Relaxed surfaces of Pd7InGa2 (I4/mmm)

Miller indices refer to the conventional cell with roughly a = 4.0 Å, c = 19.6 Å. A slab's termination, or an adsorbate's site, needn't be the most stable one. Unless it was free, the lattice is the bulk crystal's, which may come from another functional.

A (114) slab (20 Ga, 10 In and 70 Pd atoms), relaxed in r2SCAN+rVV10:
100
Lattice="11.474 0 0 2.8685 11.268 0 0 0 26.6843" pbc="T T F"
Ga 5.735 2.998 7.78
Ga 11.472 2.998 7.78
Pd 1.407 0.997 8.202
Pd 4.325 0.997 8.2
Pd 7.144 0.997 8.202
Pd 10.062 0.997 8.2
In 2.868 9.936 8.391
In 8.605 9.936 8.391
Pd 5.735 9.941 8.451
Pd 11.472 9.941 8.451
Pd 5.738 5.381 8.596
Pd 11.475 5.381 8.596
Pd 4.297 7.628 8.669
Pd 7.174 7.629 8.669
Pd 10.034 7.628 8.669
Pd 12.911 7.629 8.669
Ga 2.866 5.532 8.995
Ga 8.603 5.532 8.995
Pd 1.507 3.457 9.689
Pd 4.228 3.458 9.689
Pd 7.244 3.457 9.689
Pd 9.965 3.458 9.689
Ga 2.868 1.413 10.146
Ga 8.605 1.413 10.146
Pd 4.302 10.73 10.672
Pd 7.171 10.729 10.671
Pd 10.039 10.73 10.672
Pd 12.908 10.73 10.671
Pd 2.868 8.345 10.903
Pd 8.605 8.345 10.903
In 5.736 8.366 10.922
In 11.473 8.366 10.922
Pd 4.299 5.956 11.056
Pd 7.173 5.956 11.057
Pd 10.036 5.956 11.057
Pd 12.91 5.956 11.057
Ga 5.737 3.987 11.618
Ga 11.473 3.987 11.618
Pd 1.429 1.979 12.11
Pd 4.308 1.979 12.11
Pd 7.166 1.979 12.11
Pd 10.045 1.979 12.11
Ga 2.868 11.262 12.617
Ga 8.605 11.262 12.617
Pd 4.287 9.273 13.128
Pd 7.186 9.273 13.128
Pd 10.024 9.273 13.128
Pd 12.923 9.273 13.127
In 2.869 6.887 13.342
Pd 5.737 6.887 13.342
In 8.605 6.887 13.342
Pd 11.474 6.887 13.342
Pd 1.45 4.5 13.556
Pd 4.288 4.501 13.557
Pd 7.187 4.5 13.556
Pd 10.025 4.501 13.557
Ga 2.869 2.511 14.067
Ga 8.606 2.511 14.067
Pd 1.439 0.526 14.574
Pd 4.298 0.526 14.574
Pd 7.176 0.526 14.574
Pd 10.035 0.527 14.574
Ga 5.737 9.786 15.067
Ga 11.474 9.786 15.067
Pd 4.301 7.817 15.627
Pd 7.175 7.818 15.628
Pd 10.038 7.817 15.627
Pd 12.911 7.818 15.628
Pd 2.869 5.428 15.781
In 5.738 5.408 15.762
Pd 8.606 5.428 15.781
In 11.475 5.408 15.763
Pd 1.435 3.044 16.012
Pd 4.303 3.044 16.013
Pd 7.172 3.044 16.013
Pd 10.04 3.044 16.013
Ga 5.737 1.092 16.538
Ga 11.474 1.092 16.538
Pd 4.23 10.316 16.995
Pd 7.246 10.315 16.995
Pd 9.967 10.316 16.995
Pd 12.983 10.315 16.995
Ga 2.871 8.241 17.69
Ga 8.608 8.241 17.69
Pd 4.3 6.144 18.015
Pd 7.177 6.146 18.016
Pd 10.037 6.144 18.016
Pd 12.914 6.146 18.016
Pd 5.736 8.392 18.088
Pd 11.473 8.392 18.088
Pd 5.739 3.833 18.234
Pd 11.476 3.832 18.233
In 2.869 3.837 18.293
In 8.606 3.837 18.293
Pd 1.461 1.508 18.482
Pd 4.28 1.508 18.484
Pd 7.198 1.508 18.482
Pd 10.017 1.508 18.484
Ga 5.739 10.776 18.904
Ga 11.476 10.776 18.904

A (114) slab (10 Ga, 5 In and 35 Pd atoms), relaxed in r2SCAN+rVV10 with the first 16 atoms held:
50
Lattice="5.737 0 0 2.8685 11.268 0 0 0 26.1942" pbc="T T F"
Ga 5.737 3.971 11.128
Pd 1.434 1.983 11.618
Pd 4.303 1.983 11.618
Ga 2.868 11.262 12.108
Pd 4.303 9.285 12.604
Pd 7.171 9.285 12.604
In 2.868 6.887 12.852
Pd 5.737 6.887 12.852
Pd 1.434 4.489 13.1
Pd 4.303 4.489 13.1
Ga 2.868 2.511 13.596
Pd 1.434 0.522 14.087
Pd 4.303 0.522 14.087
Ga 5.737 9.802 14.577
Pd 4.303 7.824 15.073
Pd 7.171 7.824 15.073
Ga 5.737 2.774 7.288
Pd 1.436 0.859 7.722
Pd 4.301 0.859 7.722
In 2.868 9.774 7.948
Pd 5.737 9.782 7.994
Pd 4.324 7.44 8.221
Pd 7.15 7.44 8.221
Ga 2.868 5.459 8.582
Pd 1.448 3.489 9.113
Pd 4.289 3.489 9.113
Ga 2.868 1.486 9.631
Pd 4.32 10.744 10.176
Pd 7.154 10.744 10.176
Pd 2.868 8.329 10.401
In 5.737 8.337 10.426
Pd 4.298 5.923 10.614
Pd 7.176 5.923 10.614
Pd 2.868 5.44 15.347
In 5.737 5.425 15.315
Pd 1.425 3.03 15.54
Pd 4.312 3.03 15.54
Ga 5.737 1.04 16.073
Pd 4.297 10.322 16.55
Pd 7.177 10.322 16.55
Ga 2.868 8.272 17.017
Pd 4.345 6.307 17.568
Pd 7.129 6.307 17.568
Pd 5.737 3.925 17.729
In 2.868 3.964 17.784
Pd 1.462 1.574 17.991
Pd 4.275 1.574 17.991
Ga 5.737 10.86 18.558
Pd 4.35 8.816 18.864
Pd 7.124 8.816 18.864

A (118) slab (12 Ga, 6 In and 42 Pd atoms), relaxed in r2SCAN+rVV10:
60
Lattice="5.737 0 0 2.8685 15.0235 0 0 0 25.4502" pbc="T T F"
Ga 2.873 12.661 7.569
Pd 4.33 14.652 7.69
Pd 7.151 14.652 7.687
In 5.74 1.921 8.149
Pd 2.873 1.895 8.205
Pd 1.438 4.185 8.665
Pd 4.307 4.184 8.667
Ga 5.74 6.181 8.691
Pd 2.874 10.421 8.654
Pd 4.319 8.183 8.94
Pd 7.159 8.187 8.94
Ga 5.736 10.264 9.01
Pd 4.391 12.442 9.498
Pd 7.086 12.438 9.491
Pd 2.868 14.701 10.034
In 5.74 14.782 10.095
Pd 1.427 2.034 10.57
Pd 4.314 2.035 10.571
Ga 2.87 4.067 10.684
Pd 1.425 6.079 10.797
Pd 4.315 6.078 10.797
Ga 2.87 8.124 10.964
Pd 4.31 10.18 11.124
Pd 7.165 10.179 11.12
In 2.87 12.523 11.891
Pd 5.742 12.512 11.914
Pd 4.297 14.863 12.454
Pd 7.18 14.864 12.457
Ga 5.738 1.872 12.606
Pd 1.434 3.914 12.724
Pd 4.303 3.914 12.726
Ga 5.736 5.956 12.845
Pd 4.309 7.988 12.997
Pd 7.162 7.987 12.993
Pd 2.863 10.34 13.536
In 5.736 10.328 13.559
Pd 4.295 12.672 14.326
Pd 7.177 12.672 14.33
Ga 5.736 14.727 14.486
Pd 1.422 1.75 14.653
Pd 4.312 1.749 14.654
Ga 2.867 3.76 14.766
Pd 1.423 5.793 14.879
Pd 4.31 5.794 14.88
In 2.865 8.069 15.355
Pd 5.737 8.15 15.416
Pd 4.215 10.409 15.952
Pd 7.256 10.413 15.959
Ga 2.87 12.588 16.44
Pd 4.286 14.668 16.51
Pd 7.184 14.665 16.511
Ga 5.733 1.647 16.759
Pd 1.43 3.643 16.784
Pd 4.299 3.643 16.785
Pd 5.731 12.43 16.796
Pd 2.864 5.932 17.246
In 5.734 5.906 17.302
Pd 4.275 8.199 17.76
Pd 7.191 8.199 17.763
Ga 5.733 10.19 17.882

A (103) slab (12 Ga, 6 In and 42 Pd atoms), relaxed in r2SCAN+rVV10:
60
Lattice="8.1133 0 0 -2.0283 11.4491 0 0 0 24.6488" pbc="T T F"
Pd 0 0.062 7.386
Pd 6.085 8.838 7.954
Pd 2.029 8.877 7.992
Pd 0.003 5.228 8.105
Pd 4.055 5.232 8.102
Pd 2.028 1.602 8.37
Pd 6.086 1.6 8.374
Ga 2.029 6.481 8.718
Ga 6.085 6.463 8.722
Ga -0.001 2.875 8.848
Ga 4.058 2.887 8.862
In -0.013 10.394 8.936
In 4.071 10.394 8.935
Pd -0.002 7.683 9.575
Pd 4.059 7.684 9.574
Pd 2.027 4.123 9.687
Pd 6.087 4.122 9.705
Pd 4.055 0.527 9.924
Pd 0.003 0.586 10.03
Pd 2.029 9.291 10.674
Pd 6.085 9.286 10.67
Pd 2.029 6.556 11.248
Pd 6.083 6.555 11.25
Pd -0.009 3.027 11.43
Pd 4.066 2.999 11.407
Pd -0.003 10.938 11.713
Pd 4.06 10.943 11.712
Ga 2.034 4.234 12.166
Ga 6.08 4.254 12.216
In 0 8.215 12.324
In 4.057 8.215 12.324
Ga 4.062 0.727 12.433
Ga -0.006 0.747 12.483
Pd 0.003 5.492 12.936
Pd 4.053 5.487 12.937
Pd 2.038 1.954 13.219
Pd 6.075 1.982 13.242
Pd 2.03 9.875 13.398
Pd 6.084 9.874 13.401
Pd 2.029 7.144 13.979
Pd 6.084 7.14 13.975
Pd 2.025 4.395 14.618
Pd 6.086 4.454 14.725
Pd 4.055 0.859 14.944
Pd 0.001 0.858 14.962
Pd 0.002 8.747 15.074
Pd 4.054 8.746 15.074
In 0.013 6.036 15.713
In 4.043 6.036 15.713
Ga 2.029 2.106 15.801
Ga 6.083 2.094 15.787
Ga 6.085 9.949 15.931
Ga 2.028 9.967 15.927
Pd 0 3.379 16.279
Pd 4.055 3.381 16.275
Pd -0.003 11.202 16.544
Pd 4.058 11.198 16.547
Pd 2.028 7.592 16.695
Pd 6.085 7.553 16.656
Pd 2.028 4.919 17.263

A (001) slab (8 Ga, 4 In and 28 Pd atoms), relaxed in r2SCAN+rVV10 with the first 20 atoms held:
40
Lattice="5.737 0 0 0 5.737 0 0 0 31.7988" pbc="T T F"
Ga 2.868 0 11.543
Ga 0 2.868 11.543
Pd 1.434 1.434 12.993
Pd 4.303 1.434 12.993
Pd 1.434 4.303 12.993
Pd 4.303 4.303 12.993
In 0 0 14.931
Pd 2.868 0 14.931
Pd 0 2.868 14.931
In 2.868 2.868 14.931
Pd 1.434 1.434 16.868
Pd 4.303 1.434 16.868
Pd 1.434 4.303 16.868
Pd 4.303 4.303 16.868
Ga 2.868 0 18.318
Ga 0 2.868 18.318
Pd 1.434 1.434 19.78
Pd 4.303 1.434 19.78
Pd 1.434 4.303 19.78
Pd 4.303 4.303 19.78
Pd 3.843 0.979 7.358
Pd 0.969 1.905 7.363
Pd 4.763 3.848 7.358
Pd 1.9 4.773 7.363
Ga 0 0.004 8.588
Ga 2.869 2.872 8.588
Pd 1.441 1.43 10.083
Pd 4.308 1.442 10.082
Pd 1.428 4.299 10.083
Pd 4.298 4.31 10.082
Ga 0 0 21.237
Ga 2.869 2.869 21.237
Pd 1.434 1.436 22.688
Pd 4.303 1.435 22.688
Pd 1.435 4.304 22.688
Pd 4.303 4.304 22.688
Pd 0 0.002 24.623
In 2.868 0.002 24.58
In 0 2.87 24.58
Pd 2.869 2.87 24.623

A (116) slab (10 Ga, 5 In and 35 Pd atoms), relaxed in r2SCAN+rVV10:
50
Lattice="5.737 0 0 0 12.9657 0 0 0 23.3489" pbc="T T F"
Pd 1.449 1.072 7.243
Pd 4.288 1.072 7.243
Ga 0 11.973 7.265
In 0 3.446 7.419
Ga 0 7.887 7.4
Pd 1.442 9.932 7.401
Pd 4.295 9.932 7.401
Pd 2.868 3.449 7.46
Pd 1.413 5.828 7.63
Pd 4.324 5.828 7.63
Pd 1.443 12.1 9.307
Pd 4.294 12.1 9.307
Ga 2.868 10.05 9.43
Pd 0 1.526 9.544
Pd 1.429 8.011 9.49
Pd 4.308 8.011 9.49
In 2.868 1.544 9.575
Ga 2.868 5.981 9.623
Pd 1.441 3.936 9.785
Pd 4.296 3.936 9.785
Pd 1.421 10.201 11.445
Pd 4.316 10.201 11.445
Ga 0 8.157 11.539
Pd 1.439 6.122 11.674
Pd 4.298 6.122 11.674
In 0 12.604 11.674
Pd 2.868 12.604 11.674
Ga 0 4.086 11.81
Pd 1.421 2.042 11.904
Pd 4.316 2.042 11.904
Pd 1.441 8.307 13.564
Pd 4.296 8.307 13.564
Ga 2.868 6.262 13.726
Pd 0 10.717 13.805
In 2.868 10.699 13.774
Ga 2.868 2.193 13.918
Pd 1.429 4.232 13.858
Pd 4.308 4.232 13.858
Pd 1.443 0.143 14.042
Pd 4.294 0.143 14.042
Pd 1.413 6.415 15.719
Pd 4.324 6.415 15.719
Pd 1.442 2.311 15.948
Pd 4.295 2.311 15.948
Ga 0 4.356 15.949
In 0 8.797 15.93
Pd 2.868 8.794 15.889
Ga 0 0.27 16.084
Pd 1.449 11.171 16.106
Pd 4.288 11.171 16.106
